Relaxed structures: Ta2NbIn2Se6

In Ta2NbIn2Se6, one Ta atom in 6 was replaced by Hf or Pb. All runs used one cell of 33 atoms, in which the atoms and the lattice relaxed.

Ta2NbIn2Se6 (C2), relaxed in r2SCAN:
{"group": "C2", "cell": {"a": 10.489, "b": 6.056, "c": 8.996, "beta": 112.89}, "sites": [["In", "4c", 0.1662, 0, 0.4986], ["Nb", "2a", 0, 0.0001, 0], ["Se", "4c", 0.0655, 0.664, 0.1988], ["Se", "4c", 0.1013, 0.1692, 0.8012], ["Se", "4c", 0.2347, 0.1668, 0.1988], ["Ta", "4c", 0.1669, 0.5, 0.0008]]}

Ta2NbIn2Se6 (C2), relaxed in PBEsol:
{"group": "C2", "cell": {"a": 10.332, "b": 5.966, "c": 8.876, "beta": 112.86}, "sites": [["In", "4c", 0.1665, 0.9999, 0.4997], ["Nb", "2a", 0, 0.0001, 0], ["Se", "4c", 0.0667, 0.6647, 0.2025], ["Se", "4c", 0.0996, 0.169, 0.7975], ["Se", "4c", 0.2357, 0.1663, 0.2025], ["Ta", "4c", 0.1669, 0.5, 0.0009]]}

Ta2NbIn2Se6 (C2), relaxed in HSE06:
{"group": "C2", "cell": {"a": 10.435, "b": 6.025, "c": 8.997, "beta": 112.76}, "sites": [["In", "4c", 0.1666, 0.9999, 0.5], ["Nb", "2a", 0, 0.0001, 0], ["Se", "4c", 0.0652, 0.665, 0.1979], ["Se", "4c", 0.1011, 0.1688, 0.8021], ["Se", "4c", 0.234, 0.1664, 0.1979], ["Ta", "4c", 0.1669, 0.5, 0.0009]]}

Hf substituting for Ta in Ta2NbIn2Se6 (C2), 1 in 6, relaxed in r2SCAN (doubtful: the cells may differ in a second way, such as a distortion that only some of them made, so their differences needn't come from the stated change):
33
Lattice="3.044 1.7575 8.5755 -9.1304 5.2712 -0.0004 -0.0003 -10.5429 -0.0004" pbc="T T T"
Ta -3.062 -8.733 0.006
Nb -3.062 -5.322 0.001
Ta -6.124 -3.558 0.005
Ta -9.075 1.747 0.007
Se -1.008 -8.777 1.633
Se -1.01 -5.281 1.637
Se -7.114 -1.756 1.632
Se -0.974 -1.757 1.648
Se -4.079 0.034 1.647
Se -4.092 -7.022 1.665
Se -7.092 -5.306 1.661
Se -4.081 -3.55 1.651
Se -7.075 1.783 1.662
In -6.106 -3.511 3.824
In 0.012 -3.493 3.823
In -3.034 1.736 3.828
In -3.04 -5.278 4.718
In -6.094 0.002 4.785
In 0.005 0.005 4.801
Se 2.009 -7.039 6.938
Se -1.013 -5.281 6.906
Se -4.048 -3.508 6.904
Se 2.029 -3.489 6.94
Se -1.063 -1.812 6.921
Se -4.039 -0.013 6.936
Se 2.101 -0.015 6.922
Se -1.036 1.826 6.921
Se -4.067 3.52 6.907
Ta -3.042 -5.271 8.559
Nb -6.033 -3.505 8.573
Ta -6.088 0.001 8.567
Hf 0 -0.002 8.567
Nb -3.078 1.798 8.573

Hf substituting for Ta in Ta2NbIn2Se6 (C2), 1 in 6, relaxed in PBEsol:
33
Lattice="3.0026 1.7334 8.1685 -9.0017 5.1971 -0.0016 0 -10.3942 -0.0013" pbc="T T T"
Ta -3.014 -8.617 0.004
Nb -8.956 -5.188 0.001
Nb -3.014 -5.241 -0.002
Ta -6.036 -3.502 0.004
Nb -6.033 0.034 -0.002
Ta -8.955 1.724 0.005
Se -1.002 -8.653 1.643
Se -0.99 -5.202 1.642
Se -7.011 -1.738 1.639
Se -4.03 -6.935 1.668
Se -6.986 -5.219 1.67
Se -4.027 -3.495 1.651
Se -0.961 -1.738 1.657
Se -4.016 0.036 1.652
Se -6.989 1.759 1.669
In -3.001 -5.196 4.046
In -6.009 -3.465 4.076
In 0.004 -3.455 4.075
In -5.999 0.001 4.103
In -2.993 1.727 4.076
In 0.003 0 4.158
Se 1.989 -6.928 6.525
Se -1.009 -5.21 6.495
Se -3.982 -3.465 6.492
Se 2.012 -3.45 6.526
Se -1.043 -1.78 6.503
Se -3.993 -0.013 6.523
Se 2.068 -0.013 6.505
Se -1.018 1.796 6.504
Se -4.006 3.483 6.495
Ta -3 -5.194 8.156
Ta 3.001 -5.197 8.164
Hf 0.005 0 8.154

Hf substituting for Ta in Ta2NbIn2Se6 (C2), 1 in 6, relaxed in HSE06 (doubtful: the cells may differ in a second way, such as a distortion that only some of them made, so their differences needn't come from the stated change):
33
Lattice="3.0269 1.7479 8.6337 -9.0765 5.2401 -0.0007 -0.0005 -10.4811 -0.0012" pbc="T T T"
Ta -3.062 -8.652 0.008
Nb -3.058 -5.319 0.001
Ta -6.106 -3.565 0.008
Ta -8.99 1.736 0.011
Se -1 -8.733 1.621
Se -1.012 -5.25 1.627
Se -4.06 -3.547 1.645
Se -7.068 -1.74 1.621
Se -0.952 -1.739 1.641
Se -4.068 0.043 1.638
Se -4.08 -6.973 1.681
Se -7.051 -5.29 1.677
Se -7.02 1.778 1.677
In -6.077 -3.465 3.832
In 0.01 -3.478 3.833
In -3.007 1.711 3.832
In -3.025 -5.247 4.742
In -6.056 0.007 4.854
In 0.01 0.001 4.853
Se -1.009 -5.247 6.946
Se -4.024 -3.49 6.944
Se -4.039 3.5 6.947
Se 1.994 -7.01 7.004
Se 2.008 -3.458 7.006
Se -1.06 -1.816 6.99
Se -4.002 -0.007 7.001
Se 2.105 -0.01 6.991
Se -1.04 1.826 6.99
Ta -3.024 -5.24 8.61
Nb -5.965 -3.482 8.63
Ta -6.051 0.002 8.619
Hf 0.001 -0.003 8.626
Nb -3.077 1.814 8.631

Pb substituting for Ta in Ta2NbIn2Se6 (C2), 1 in 6, relaxed in r2SCAN (doubtful: the cells may differ in a second way, such as a distortion that only some of them made, so their differences needn't come from the stated change):
33
Lattice="3.107 1.7904 8.4 -9.267 5.3517 -0.0159 -0.0022 -10.7073 -0.0065" pbc="T T T"
Ta -9.087 1.778 -0.011
Pb -3.082 -1.787 0.053
Se -1.054 -8.94 1.58
Se -1.032 -5.334 1.586
Se -7.191 -1.804 1.556
Se -4.203 -7.134 1.674
Se -7.185 -5.429 1.666
Se -4.271 -3.776 1.684
Se -0.78 -1.807 1.699
Se -4.225 0.223 1.676
Se -7.155 1.846 1.673
In -6.309 -3.573 3.904
In -3.014 1.786 3.929
In 0.041 -3.553 3.966
In -3.076 -5.368 4.239
In -6.188 0.011 4.576
In 0.043 0.033 4.801
Se -4.075 -3.598 6.64
Se -1.052 -5.361 6.663
Se -1.147 -2.006 6.673
Se 2.35 -0.009 6.7
Se -1.13 2.027 6.686
Se -4.09 3.616 6.665
Se 2.051 -7.152 6.786
Se 2.077 -3.523 6.795
Se -4.073 -0.007 6.764
Ta -3.074 -5.344 8.342
Ta -0.062 -6.976 8.383
Ta 3.102 -5.352 8.388
Nb -0.066 -3.714 8.376
Nb -5.99 -3.564 8.368
Ta -3.174 -1.94 8.366
Nb -3.158 1.934 8.374

Pb substituting for Ta in Ta2NbIn2Se6 (C2), 1 in 6, relaxed in PBEsol:
33
Lattice="3.0563 1.752 8.1619 -9.1265 5.2602 -0.0164 -0.0026 -10.525 0.004" pbc="T T T"
Ta -3.105 -8.624 0.002
Ta -0.009 -7.024 0.01
Nb -8.966 -5.244 -0.006
Ta -8.961 1.741 0.001
Se -1.041 -8.792 1.617
Se -1.02 -5.239 1.602
Se -7.085 -1.763 1.585
Se -4.141 -7.022 1.7
Se -7.071 -5.324 1.707
Se -4.184 -3.679 1.668
Se -0.788 -1.759 1.706
Se -4.163 0.18 1.665
Se -7.053 1.821 1.695
In -3.04 -5.277 3.995
In -6.117 -3.509 4.013
In -3.024 1.76 4.03
In 0.024 -3.537 4.054
In -6.097 0.008 4.157
In 0.037 0 4.397
Se -1.047 -5.287 6.434
Se -4.013 -3.54 6.417
Se -1.141 -1.983 6.432
Se 2.326 -0.008 6.448
Se -1.127 1.981 6.44
Se -4.037 3.555 6.429
Se -4.027 -0.015 6.536
Se 2.019 -7.036 6.56
Se 2.044 -3.477 6.564
Ta -3.032 -5.257 8.127
Ta -3.138 -1.893 8.15
Pb 0.041 -0.003 8.135
Nb -3.127 1.877 8.144
Nb -0.054 -3.66 8.151

Pb substituting for Ta in Ta2NbIn2Se6 (C2), 1 in 6, relaxed in HSE06 (doubtful: the cells may differ in a second way, such as a distortion that only some of them made, so their differences needn't come from the stated change):
33
Lattice="3.0915 1.7809 8.4484 -9.2224 5.325 -0.0158 -0.0035 -10.6561 -0.0049" pbc="T T T"
Pb -3.067 -1.779 0.037
Ta -9.039 1.777 -0.006
Se -1.048 -8.903 1.573
Se -1.036 -5.307 1.582
Se -7.154 -1.789 1.554
Se -4.19 -7.098 1.676
Se -7.154 -5.412 1.668
Se -4.246 -3.761 1.676
Se -0.776 -1.79 1.688
Se -4.209 0.218 1.666
Se -7.114 1.838 1.675
In -6.275 -3.543 3.908
In -3.003 1.768 3.926
In 0.045 -3.536 3.963
In -3.07 -5.345 4.288
In -6.15 0.017 4.647
In 0.044 0.018 4.833
Se -1.047 -5.336 6.711
Se -4.056 -3.58 6.693
Se -1.143 -2.007 6.735
Se -1.136 2.016 6.742
Se -4.074 3.594 6.714
Se 2.04 -7.128 6.841
Se -4.044 -0.004 6.825
Se 2.345 -0.003 6.755
Se 2.055 -3.5 6.853
Ta -0.075 -6.944 8.435
Ta -3.061 -5.322 8.39
Ta 3.085 -5.326 8.434
Nb -0.079 -3.701 8.428
Nb -5.955 -3.556 8.417
Ta -3.155 -1.94 8.424
Nb -3.142 1.934 8.423
